Relaxed structures: Pm-3m PdCu3(100) on Cmcm TaB(010)

4 cells of PdCu3(100) on 5 of TaB(010), with [001] along [10-2]; the film is strained by −0.2% and −3.9% in the plane and +2.6% along its normal. The learned potential PET-MAD placed the film on the substrate, for up to three pairs of terminations. DFT then relaxed up to 6 Å on each side of the interface, with the rest of the substrate held and the rest of the film rigid, and the same atoms of each slab alone.

The interface (30 B, 48 Cu, 16 Pd and 30 Ta atoms), relaxed in r2SCAN+rVV10:
124
Lattice="-6.3006 3.2729 0 -3.1503 -6.5457 0 0 0 40.32" pbc="T T F"
B -8.66 -3.274 7.037
B -5.51 -3.274 7.037
B -2.359 -3.274 7.037
B -5.51 -0.001 7.037
B -2.36 -0.001 7.037
Ta -3.935 -4.91 7.412
Ta -7.085 -1.637 7.412
Ta -3.935 -1.637 7.412
Ta -7.085 1.635 7.412
Ta -3.935 1.635 7.412
Ta -8.663 -3.274 9.316
Ta -5.512 -3.274 9.316
Ta -2.362 -3.274 9.316
Ta -5.512 -0.001 9.316
Ta -2.362 -0.001 9.316
B -3.938 -4.91 9.994
B -7.088 -1.637 9.994
B -3.938 -1.637 9.994
B -0.788 -1.637 9.994
B -3.938 1.635 9.994
B -5.513 -4.91 11.077
B -2.363 -4.91 11.077
B -5.513 -1.637 11.077
B -2.363 -1.637 11.077
B -5.513 1.636 11.077
Ta -7.088 -3.273 11.796
Ta -3.938 -3.273 11.796
Ta -7.088 0 11.796
Ta -3.938 0 11.796
Ta -0.788 0 11.796
Ta -5.513 -4.909 13.606
Ta -2.361 -4.908 13.609
Ta -5.511 -1.634 13.612
Ta -2.364 -1.638 13.612
Ta -5.514 1.637 13.609
B -7.088 -3.275 14.322
B -3.94 -3.268 14.331
B -7.088 0.001 14.322
B -3.936 -0.004 14.331
B -0.787 0.004 14.322
B -8.663 -3.272 15.427
B -5.51 -3.276 15.415
B -2.361 -3.271 15.421
B -5.514 -0.001 15.421
B -2.365 0.005 15.415
Ta -3.934 -4.907 16.111
Ta -7.085 -1.641 16.106
Ta -3.937 -1.636 16.147
Ta -0.79 -1.63 16.106
Ta -3.941 1.635 16.111
Ta -5.52 -3.28 17.931
Ta -2.354 0.01 17.931
Ta -8.663 -3.271 18.015
Ta -2.349 -3.288 17.95
Ta -5.525 0.018 17.951
B -3.939 -4.897 18.483
B -7.07 -1.631 18.46
B -0.804 -1.639 18.46
B -3.935 1.628 18.483
B -3.937 -1.635 18.69
Cu -4.101 -3.478 20.124
Cu -2.191 -1.775 20.093
Cu -5.682 -1.494 20.093
Cu -3.772 0.211 20.125
Cu -6.939 -3.743 20.195
Cu -8.213 -1.526 20.187
Cu -0.935 0.476 20.194
Cu -5.959 1.533 20.186
Pd -5.511 -4.904 22.021
Pd -3.937 -1.632 22.042
Pd -7.086 0.005 21.966
Pd -8.663 -3.268 22.105
Cu -3.133 -4.099 22.243
Cu -6.306 -2.46 22.225
Cu -1.568 -0.803 22.224
Cu -4.738 0.838 22.243
Cu -3.946 -5.71 23.99
Cu -7.077 -4.097 23.99
Cu -4.728 -3.262 23.98
Cu -2.356 -2.455 23.965
Cu -7.86 -1.623 23.99
Cu -5.517 -0.806 23.965
Cu -3.145 0 23.98
Cu -6.313 1.634 23.99
Pd -5.511 -4.904 25.86
Cu -3.149 -4.086 25.86
Pd -8.662 -3.267 25.86
Cu -6.299 -2.449 25.86
Pd -3.936 -1.631 25.86
Cu -1.574 -0.813 25.86
Pd -7.087 0.006 25.86
Cu -4.724 0.824 25.86
Cu -3.936 -5.722 27.739
Cu -7.087 -4.086 27.739
Cu -4.724 -3.267 27.739
Cu -2.361 -2.449 27.739
Cu -7.874 -1.631 27.739
Cu -5.511 -0.813 27.739
Cu -3.149 0.006 27.739
Cu -6.299 1.642 27.739
Pd -5.511 -4.904 29.593
Cu -3.149 -4.086 29.585
Pd -8.661 -3.267 29.593
Cu -6.299 -2.449 29.585
Pd -3.936 -1.631 29.593
Cu -1.574 -0.813 29.585
Pd -7.086 0.005 29.593
Cu -4.724 0.824 29.585
Cu -3.938 -5.72 31.463
Cu -7.088 -4.084 31.463
Cu -4.725 -3.267 31.455
Cu -2.362 -2.448 31.463
Cu -7.875 -1.63 31.455
Cu -5.513 -0.811 31.463
Cu -3.15 0.006 31.455
Cu -6.3 1.643 31.455
Cu -3.15 -4.085 33.184
Cu -6.3 -2.448 33.184
Cu -1.575 -0.812 33.184
Cu -4.725 0.825 33.184
Pd -5.513 -4.902 33.355
Pd -8.663 -3.266 33.355
Pd -3.938 -1.63 33.355
Pd -7.088 0.007 33.355

The strained slab of Pm-3m PdCu3(100) alone (48 Cu and 16 Pd atoms), relaxed in r2SCAN+rVV10:
64
Lattice="-6.3006 3.2729 0 -3.1503 -6.5457 0 0 0 26.88" pbc="T T F"
Cu -3.937 -5.722 6.886
Cu -7.084 -4.076 6.887
Cu -4.719 -3.264 6.901
Cu -2.358 -2.439 6.887
Cu -7.877 -1.623 6.902
Cu -5.512 -0.811 6.886
Cu -3.151 0.013 6.902
Cu -6.294 1.646 6.901
Pd -5.509 -4.898 8.716
Cu -3.147 -4.08 8.717
Pd -8.661 -3.262 8.716
Cu -6.298 -2.444 8.716
Pd -3.936 -1.625 8.716
Cu -1.573 -0.808 8.717
Pd -7.085 0.011 8.716
Cu -4.722 0.83 8.717
Cu -3.935 -5.716 10.588
Cu -7.085 -4.081 10.588
Cu -4.723 -3.261 10.589
Cu -2.36 -2.444 10.588
Cu -7.872 -1.625 10.589
Cu -5.51 -0.807 10.588
Cu -3.147 0.011 10.589
Cu -6.298 1.648 10.589
Pd -5.509 -4.898 12.47
Cu -3.147 -4.08 12.47
Pd -8.659 -3.261 12.47
Cu -6.297 -2.443 12.47
Pd -3.934 -1.625 12.47
Cu -1.571 -0.807 12.47
Pd -7.084 0.011 12.47
Cu -4.722 0.83 12.47
Cu -3.934 -5.716 14.349
Cu -7.084 -4.08 14.349
Cu -4.722 -3.261 14.349
Cu -2.359 -2.443 14.349
Cu -7.872 -1.625 14.349
Cu -5.509 -0.807 14.349
Cu -3.147 0.011 14.349
Cu -6.297 1.648 14.349
Pd -5.508 -4.898 16.203
Cu -3.147 -4.08 16.195
Pd -8.659 -3.262 16.203
Cu -6.297 -2.443 16.195
Pd -3.933 -1.625 16.203
Cu -1.571 -0.807 16.195
Pd -7.083 0.011 16.203
Cu -4.722 0.83 16.195
Cu -3.935 -5.715 18.073
Cu -7.085 -4.078 18.073
Cu -4.722 -3.261 18.065
Cu -2.36 -2.442 18.073
Cu -7.873 -1.624 18.065
Cu -5.51 -0.805 18.073
Cu -3.147 0.012 18.065
Cu -6.298 1.649 18.065
Cu -3.148 -4.079 19.794
Cu -6.298 -2.443 19.794
Cu -1.572 -0.806 19.794
Cu -4.723 0.83 19.794
Pd -5.511 -4.897 19.965
Pd -8.661 -3.26 19.965
Pd -3.936 -1.624 19.965
Pd -7.086 0.013 19.965

The interface (30 B, 48 Cu, 16 Pd and 30 Ta atoms), relaxed in r2SCAN+rVV10:
124
Lattice="-6.3006 3.2729 0 -3.1503 -6.5457 0 0 0 40.32" pbc="T T F"
Ta -8.666 -3.274 6.975
Ta -5.515 -3.274 6.975
Ta -2.365 -3.274 6.975
Ta -5.516 -0.001 6.975
Ta -2.365 -0.001 6.975
B -3.939 -4.913 7.732
B -7.09 -1.64 7.732
B -3.939 -1.64 7.732
B -0.789 -1.64 7.732
B -3.939 1.633 7.732
B -5.514 -4.911 8.709
B -2.364 -4.911 8.709
B -5.514 -1.638 8.709
B -2.364 -1.638 8.709
B -5.514 1.635 8.709
Ta -7.087 -3.275 9.469
Ta -3.937 -3.275 9.469
Ta -7.087 -0.002 9.469
Ta -3.937 -0.002 9.469
Ta -0.787 -0.002 9.469
Ta -5.512 -4.909 11.275
Ta -2.362 -4.909 11.275
Ta -5.512 -1.636 11.275
Ta -2.362 -1.636 11.275
Ta -5.512 1.637 11.275
B -7.088 -3.273 12.003
B -3.938 -3.273 12.003
B -7.088 0 12.003
B -3.938 0 12.003
B -0.788 0 12.003
B -8.663 -3.273 13.048
B -5.513 -3.273 13.048
B -2.363 -3.273 13.048
B -5.513 0 13.048
B -2.363 0 13.048
Ta -3.939 -4.91 13.771
Ta -7.089 -1.636 13.768
Ta -3.938 -1.636 13.77
Ta -7.087 1.636 13.768
Ta -3.937 1.637 13.771
Ta -8.663 -3.272 15.602
Ta -5.522 -3.268 15.615
Ta -2.357 -3.27 15.61
Ta -5.519 -0.002 15.61
Ta -2.354 -0.004 15.615
B -3.938 -1.636 16.346
B -3.934 -4.888 16.379
B -7.092 -1.634 16.386
B -7.084 1.635 16.386
B -3.942 1.615 16.378
B -2.356 -4.887 17.32
B -2.346 -1.655 17.329
B -5.53 -1.617 17.328
B -5.519 1.615 17.319
B -5.513 -4.909 17.357
Ta -7.133 -3.305 18.164
Ta -3.987 -3.235 18.169
Ta -7.088 0.001 18.199
Ta -3.89 -0.037 18.169
Ta -0.741 0.032 18.166
Cu -5.509 -4.908 19.875
Pd -3.031 -4.151 20.317
Pd -6.259 -2.352 20.331
Pd -1.607 -0.92 20.336
Pd -4.825 0.858 20.331
Cu -8.656 -3.283 20.429
Cu -3.929 -1.645 20.425
Cu -7.083 0 20.769
Cu -3.978 -5.722 22.171
Cu -7.033 -4.104 22.171
Cu -4.716 -3.341 22.161
Cu -3.146 0.056 22.17
Cu -2.429 -2.452 22.32
Cu -7.86 -1.715 22.31
Cu -5.436 -0.832 22.32
Cu -6.304 1.708 22.312
Cu -5.507 -4.914 24.095
Pd -3.161 -4.115 24.111
Cu -8.657 -3.277 24.13
Pd -6.269 -2.487 24.112
Cu -3.931 -1.641 24.144
Pd -1.593 -0.795 24.113
Cu -7.082 -0.005 24.118
Pd -4.704 0.834 24.111
Cu -3.932 -5.732 25.992
Cu -7.082 -4.095 25.992
Cu -4.719 -3.277 25.992
Cu -2.357 -2.459 25.992
Cu -7.869 -1.641 25.992
Cu -5.507 -0.823 25.992
Cu -3.144 -0.004 25.992
Cu -6.294 1.632 25.992
Cu -5.507 -4.914 27.871
Pd -3.144 -4.095 27.871
Cu -8.657 -3.277 27.871
Pd -6.294 -2.459 27.871
Cu -3.932 -1.641 27.871
Pd -1.569 -0.823 27.871
Cu -7.082 -0.004 27.871
Pd -4.719 0.814 27.871
Cu -3.934 -5.733 29.721
Cu -7.085 -4.096 29.721
Cu -4.723 -3.28 29.724
Cu -2.359 -2.46 29.721
Cu -7.873 -1.643 29.724
Cu -5.509 -0.824 29.721
Cu -3.147 -0.007 29.724
Cu -6.298 1.629 29.724
Cu -5.508 -4.914 31.586
Pd -3.146 -4.096 31.598
Cu -8.659 -3.278 31.586
Pd -6.296 -2.46 31.598
Cu -3.933 -1.641 31.586
Pd -1.571 -0.823 31.598
Cu -7.083 -0.005 31.586
Pd -4.721 0.813 31.598
Cu -3.934 -5.732 33.41
Cu -7.084 -4.096 33.41
Cu -4.722 -3.277 33.426
Cu -2.359 -2.459 33.41
Cu -7.872 -1.641 33.426
Cu -5.509 -0.823 33.41
Cu -3.147 -0.004 33.426
Cu -6.297 1.632 33.426

The strained slab of Pm-3m PdCu3(100) alone (48 Cu and 16 Pd atoms), relaxed in r2SCAN+rVV10:
64
Lattice="-6.3006 3.2729 0 -3.1503 -6.5457 0 0 0 26.88" pbc="T T F"
Pd -3.145 -4.093 6.902
Pd -6.295 -2.457 6.902
Pd -1.57 -0.821 6.902
Pd -4.72 0.816 6.902
Cu -5.508 -4.912 7.038
Cu -8.658 -3.275 7.038
Cu -3.933 -1.639 7.038
Cu -7.083 -0.002 7.038
Cu -3.933 -5.73 8.79
Cu -7.083 -4.093 8.79
Cu -4.72 -3.275 8.784
Cu -2.357 -2.457 8.79
Cu -7.87 -1.639 8.784
Cu -5.508 -0.821 8.79
Cu -3.145 -0.002 8.784
Cu -6.295 1.634 8.784
Cu -5.508 -4.912 10.663
Pd -3.145 -4.093 10.67
Cu -8.658 -3.275 10.663
Pd -6.295 -2.457 10.67
Cu -3.932 -1.639 10.663
Pd -1.57 -0.821 10.67
Cu -7.083 -0.002 10.663
Pd -4.72 0.816 10.67
Cu -3.932 -5.73 12.53
Cu -7.082 -4.093 12.53
Cu -4.72 -3.275 12.53
Cu -2.357 -2.457 12.53
Cu -7.87 -1.639 12.53
Cu -5.507 -0.821 12.53
Cu -3.145 -0.002 12.53
Cu -6.295 1.634 12.53
Cu -5.507 -4.912 14.41
Pd -3.145 -4.093 14.41
Cu -8.658 -3.275 14.41
Pd -6.295 -2.457 14.41
Cu -3.932 -1.639 14.41
Pd -1.569 -0.821 14.41
Cu -7.082 -0.002 14.41
Pd -4.72 0.816 14.41
Cu -3.935 -5.731 16.26
Cu -7.085 -4.095 16.26
Cu -4.723 -3.278 16.262
Cu -2.36 -2.458 16.26
Cu -7.873 -1.642 16.262
Cu -5.51 -0.822 16.26
Cu -3.148 -0.005 16.262
Cu -6.298 1.631 16.262
Cu -5.509 -4.912 18.125
Pd -3.147 -4.094 18.136
Cu -8.659 -3.276 18.125
Pd -6.297 -2.458 18.136
Cu -3.934 -1.639 18.125
Pd -1.572 -0.821 18.136
Cu -7.084 -0.003 18.125
Pd -4.722 0.815 18.136
Cu -3.935 -5.73 19.949
Cu -7.085 -4.094 19.949
Cu -2.359 -2.457 19.949
Cu -5.51 -0.821 19.949
Cu -4.723 -3.275 19.964
Cu -7.873 -1.639 19.964
Cu -3.147 -0.002 19.964
Cu -6.298 1.634 19.964

The interface (30 B, 48 Cu, 16 Pd and 30 Ta atoms), relaxed in r2SCAN+rVV10:
124
Lattice="-6.3006 3.2729 0 -3.1503 -6.5457 0 0 0 40.32" pbc="T T F"
B -8.66 -3.274 7.015
B -5.51 -3.274 7.015
B -2.359 -3.274 7.015
B -5.51 -0.001 7.015
B -2.36 -0.001 7.015
Ta -3.935 -4.91 7.391
Ta -7.085 -1.637 7.391
Ta -3.935 -1.637 7.391
Ta -7.085 1.635 7.391
Ta -3.935 1.635 7.391
Ta -8.663 -3.274 9.294
Ta -5.512 -3.274 9.294
Ta -2.362 -3.274 9.294
Ta -5.512 -0.001 9.294
Ta -2.362 -0.001 9.294
B -3.938 -4.91 9.973
B -7.088 -1.637 9.973
B -3.938 -1.637 9.973
B -0.788 -1.637 9.973
B -3.938 1.635 9.973
B -5.513 -4.91 11.055
B -2.363 -4.91 11.055
B -5.513 -1.637 11.055
B -2.363 -1.637 11.055
B -5.513 1.636 11.055
Ta -7.088 -3.273 11.774
Ta -3.938 -3.273 11.774
Ta -7.088 0 11.774
Ta -3.938 0 11.774
Ta -0.788 0 11.774
Ta -5.514 -4.911 13.59
Ta -2.364 -4.911 13.586
Ta -5.513 -1.637 13.58
Ta -2.361 -1.635 13.586
Ta -5.511 1.637 13.59
B -7.087 -3.277 14.307
B -3.938 -3.274 14.302
B -7.087 0 14.302
B -3.939 0.003 14.307
B -0.787 0 14.303
B -8.664 -3.274 15.394
B -5.515 -3.27 15.392
B -2.362 -3.273 15.405
B -5.509 -0.004 15.392
B -2.36 0 15.394
Ta -3.943 -4.908 16.093
Ta -7.09 -1.627 16.084
Ta -3.934 -1.647 16.084
Ta -7.081 1.634 16.093
Ta -3.937 1.636 16.119
Ta -5.503 -3.278 17.905
Ta -8.657 -3.229 17.923
Ta -5.521 0.004 17.905
Ta -2.367 -0.046 17.922
Ta -2.361 -3.274 18.006
B -7.077 -1.658 18.442
B -3.946 -1.616 18.442
B -3.957 -4.908 18.472
B -7.066 1.634 18.471
B -3.936 1.636 18.617
Pd -5.382 -5.207 20.186
Cu -2.84 -5.091 20.247
Cu -6.803 -3.043 20.164
Cu -1.882 -1.458 20.246
Cu -4.219 -0.233 20.164
Pd -5.64 1.932 20.186
Pd -4.112 -2.736 20.283
Pd -6.909 -0.541 20.284
Cu -0.785 -0.004 22.102
Cu -2.359 -3.274 22.183
Cu -7.883 -2.458 22.245
Cu -5.511 -1.641 22.181
Cu -3.14 -0.82 22.245
Cu -3.934 1.635 22.17
Cu -4.704 -4.1 22.337
Cu -6.311 0.819 22.338
Cu -3.144 -4.914 24.11
Cu -6.299 -3.28 24.106
Pd -3.936 -2.443 24.107
Cu -1.574 -1.638 24.109
Pd -7.083 -0.836 24.107
Cu -4.72 0.001 24.107
Pd -2.356 0.802 24.094
Pd -5.512 2.464 24.095
Cu -4.722 -4.094 25.981
Cu -2.359 -3.276 25.981
Cu -7.872 -2.458 25.981
Cu -5.509 -1.64 25.981
Cu -3.147 -0.821 25.981
Cu -0.784 -0.003 25.981
Cu -6.297 0.815 25.981
Cu -3.934 1.633 25.981
Cu -3.147 -4.912 27.861
Cu -6.297 -3.276 27.861
Pd -3.934 -2.458 27.861
Cu -1.571 -1.64 27.861
Pd -7.084 -0.821 27.861
Cu -4.722 -0.003 27.861
Pd -2.359 0.815 27.861
Pd -5.509 2.451 27.861
Cu -4.724 -4.095 29.711
Cu -2.362 -3.279 29.713
Cu -7.875 -2.459 29.711
Cu -5.513 -1.643 29.713
Cu -3.149 -0.823 29.711
Cu -0.787 -0.006 29.713
Cu -6.3 0.814 29.711
Cu -3.938 1.63 29.713
Cu -3.148 -4.913 31.575
Cu -6.298 -3.277 31.575
Pd -3.936 -2.458 31.587
Cu -1.573 -1.64 31.575
Pd -7.087 -0.822 31.587
Cu -4.723 -0.004 31.575
Pd -2.361 0.814 31.587
Pd -5.511 2.451 31.587
Cu -4.724 -4.095 33.4
Cu -2.362 -3.276 33.415
Cu -7.874 -2.458 33.4
Cu -5.512 -1.639 33.415
Cu -3.149 -0.822 33.4
Cu -0.786 -0.003 33.415
Cu -6.299 0.815 33.4
Cu -3.937 1.633 33.415
